Relaxed point defects in Ca2Pd2Ga (C2/c)

Each is one defect in a periodic cell, named by the atoms that it adds and removes. Nearby atoms may have rearranged, and its site needn't be the most stable one. Unless it was free, the lattice is the bulk crystal's, which may come from another functional.

One interstitial H atom (Ca4Ga2HPd4), relaxed in r2SCAN with the lattice free:
11
Lattice="-0.0091 -5.7058 0.0198 4.9532 -14.257 0.0358 3.1862 -14.2865 7.7835" pbc="T T T"
Pd 1.162 -4.993 0.03
H 2.372 -9.763 0.779
Ca 1.223 -7.775 1.279
Ga 4.505 -19.192 2.076
Ca 2.857 -10.643 2.864
Pd 2.8 -13.494 3.92
Pd 5.334 -20.714 3.971
Ca 5.283 -23.592 5.111
Ga 3.627 -15.05 5.8
Ca 6.889 -26.411 6.629
Pd 6.977 -29.235 7.804
